Relaxed surfaces of SmPt2Ge2 (P4/nmm)

Miller indices refer to the conventional cell with roughly a = 4.4 Å, c = 9.8 Å. A slab's termination, or an adsorbate's site, needn't be the most stable one. Unless it was free, the lattice is the bulk crystal's, which may come from another functional.

A (112) slab (20 Ge, 20 Pt and 10 Sm atoms), relaxed in r2SCAN:
50
Lattice="6.1436 0 0 0 11.6686 0 0 0 27.2354" pbc="T T F"
Ge 0 10.132 7.834
Ge 1.772 2.441 8.057
Ge 4.371 2.441 8.057
Pt 0 4.19 8.099
Sm 3.072 11.138 8.542
Sm 3.072 5.431 8.667
Pt 1.447 8.381 8.726
Pt 4.697 8.381 8.726
Pt 0 0.69 8.81
Ge 0 6.383 9.067
Pt 3.072 2.816 10.318
Ge 3.072 8.622 10.54
Ge 1.488 0.975 10.822
Ge 4.655 0.975 10.822
Sm 0 3.792 10.94
Pt 1.517 6.707 11.154
Pt 4.627 6.707 11.154
Sm 0 9.727 11.158
Pt 3.072 10.843 11.609
Ge 3.072 4.795 11.695
Pt 0 1.126 12.827
Ge 0 7.186 13.117
Sm 3.072 2.197 13.506
Pt 1.503 5.199 13.618
Pt 4.641 5.199 13.618
Ge 1.581 11.034 13.618
Ge 4.563 11.034 13.618
Sm 3.072 8.201 13.729
Ge 0 3.213 14.118
Pt 0 9.272 14.409
Ge 3.072 5.604 15.541
Pt 3.072 11.224 15.627
Sm 0 0.672 16.078
Pt 1.517 3.692 16.081
Pt 4.627 3.692 16.081
Sm 0 6.607 16.295
Ge 1.488 9.424 16.413
Ge 4.655 9.424 16.413
Ge 3.072 1.776 16.695
Pt 3.072 7.583 16.918
Ge 0 4.016 18.169
Pt 0 9.709 18.425
Pt 1.447 2.018 18.509
Pt 4.697 2.018 18.509
Sm 3.072 4.967 18.569
Sm 3.072 10.929 18.693
Pt 0 6.208 19.136
Ge 1.772 7.958 19.178
Ge 4.371 7.958 19.178
Ge 0 0.266 19.402

A (101) slab (12 Ge, 12 Pt and 6 Sm atoms), relaxed in r2SCAN with the first 12 atoms held:
30
Lattice="4.3442 0 0 0 10.8297 0 0 0 27.3722" pbc="T T F"
Sm 1.086 0.123 11.709
Sm 3.258 5.479 11.683
Ge 3.258 2.365 12.691
Pt 1.086 7.78 12.691
Pt 1.086 3.481 13.18
Ge 3.258 8.969 13.212
Pt 3.258 0.379 14.192
Ge 1.086 5.72 14.16
Ge 1.086 1.494 14.681
Pt 3.258 6.909 14.681
Sm 3.258 3.736 15.663
Sm 1.086 9.21 15.689
Sm 1.086 1.94 8.113
Ge 3.258 4.162 8.424
Ge 3.258 10.71 8.985
Pt 1.086 5.135 9.18
Pt 1.086 9.633 9.176
Pt 3.258 2.134 10.205
Ge 1.086 7.355 10.196
Ge 1.086 3.275 10.733
Pt 3.258 8.586 10.706
Ge 3.258 0.585 16.639
Pt 1.086 6.103 16.666
Pt 1.086 1.726 17.167
Ge 3.258 7.334 17.177
Pt 3.258 5.056 18.196
Pt 3.258 9.554 18.192
Ge 1.086 3.979 18.387
Ge 1.086 10.528 18.948
Sm 3.258 1.92 19.26

A (100) slab (12 Ge, 12 Pt and 6 Sm atoms), relaxed in r2SCAN with the first 10 atoms held:
30
Lattice="4.3442 0 0 0 9.9203 0 0 0 26.3204" pbc="T T F"
Pt 3.258 0 12.074
Ge 1.086 1.298 12.074
Pt 1.086 3.742 12.074
Ge 3.258 4.96 12.074
Sm 1.086 7.408 12.074
Pt 1.086 0 14.246
Sm 3.258 2.512 14.246
Ge 1.086 4.96 14.246
Pt 3.258 6.178 14.246
Ge 3.258 8.622 14.246
Ge 3.258 4.98 7.434
Ge 1.086 1.146 7.646
Pt 1.086 3.682 7.71
Pt 3.258 0.068 8.05
Sm 1.086 7.378 7.974
Ge 1.086 4.881 9.841
Pt 3.258 6.082 9.821
Sm 3.258 2.504 9.86
Ge 3.258 8.515 10.023
Pt 1.086 9.882 9.955
Ge 1.086 1.406 16.298
Pt 3.258 0.038 16.366
Pt 1.086 3.838 16.499
Ge 3.258 5.04 16.479
Sm 1.086 7.416 16.461
Sm 3.258 2.542 18.346
Pt 1.086 9.852 18.271
Pt 3.258 6.238 18.61
Ge 3.258 8.774 18.675
Ge 1.086 4.94 18.886

A (201) slab (24 Ge, 24 Pt and 12 Sm atoms), relaxed in r2SCAN with the first 22 atoms held:
60
Lattice="4.3442 0 0 0 20.3105 0 0 0 28.1909" pbc="T T F"
Pt 3.258 8.529 11.974
Pt 1.086 18.684 11.974
Ge 3.258 19.952 12.251
Sm 1.086 10.983 12.511
Pt 3.258 2.03 12.774
Ge 1.086 3.219 13.035
Ge 3.258 13.375 13.035
Pt 1.086 14.564 13.295
Sm 3.258 5.61 13.558
Ge 1.086 16.952 13.818
Pt 1.086 8.065 14.095
Pt 3.258 18.22 14.095
Ge 3.258 9.333 14.373
Sm 1.086 0.364 14.633
Pt 3.258 11.72 14.896
Ge 3.258 2.755 15.156
Ge 1.086 12.91 15.156
Pt 1.086 3.944 15.417
Sm 3.258 15.301 15.68
Ge 1.086 6.332 15.94
Pt 3.258 7.6 16.217
Pt 1.086 17.755 16.217
Ge 3.258 0.594 7.995
Pt 1.086 19.843 8.261
Pt 3.258 3.034 8.531
Ge 1.086 4.33 8.525
Ge 3.258 14.264 8.485
Sm 1.086 12.012 8.626
Pt 1.086 15.374 9.043
Sm 3.258 6.497 9.547
Ge 1.086 17.764 9.606
Ge 3.258 10.158 9.939
Pt 3.258 19.065 9.926
Pt 1.086 9.03 10.101
Sm 1.086 1.392 10.39
Pt 3.258 12.632 10.631
Ge 3.258 3.678 10.877
Ge 1.086 13.841 10.934
Pt 1.086 4.829 11.109
Sm 3.258 16.169 11.413
Ge 1.086 7.181 11.775
Ge 3.258 19.104 16.416
Sm 1.086 10.116 16.778
Pt 3.258 1.145 17.082
Ge 1.086 2.296 17.314
Ge 3.258 12.443 17.257
Pt 1.086 13.653 17.56
Sm 3.258 4.582 17.801
Pt 3.258 17.255 18.09
Pt 1.086 7.22 18.265
Ge 1.086 16.127 18.252
Ge 3.258 8.52 18.585
Sm 1.086 19.788 18.644
Pt 3.258 10.91 19.148
Sm 3.258 14.273 19.565
Ge 3.258 1.644 19.666
Pt 1.086 2.94 19.66
Ge 1.086 12.02 19.706
Pt 3.258 6.441 19.93
Ge 1.086 5.38 20.196
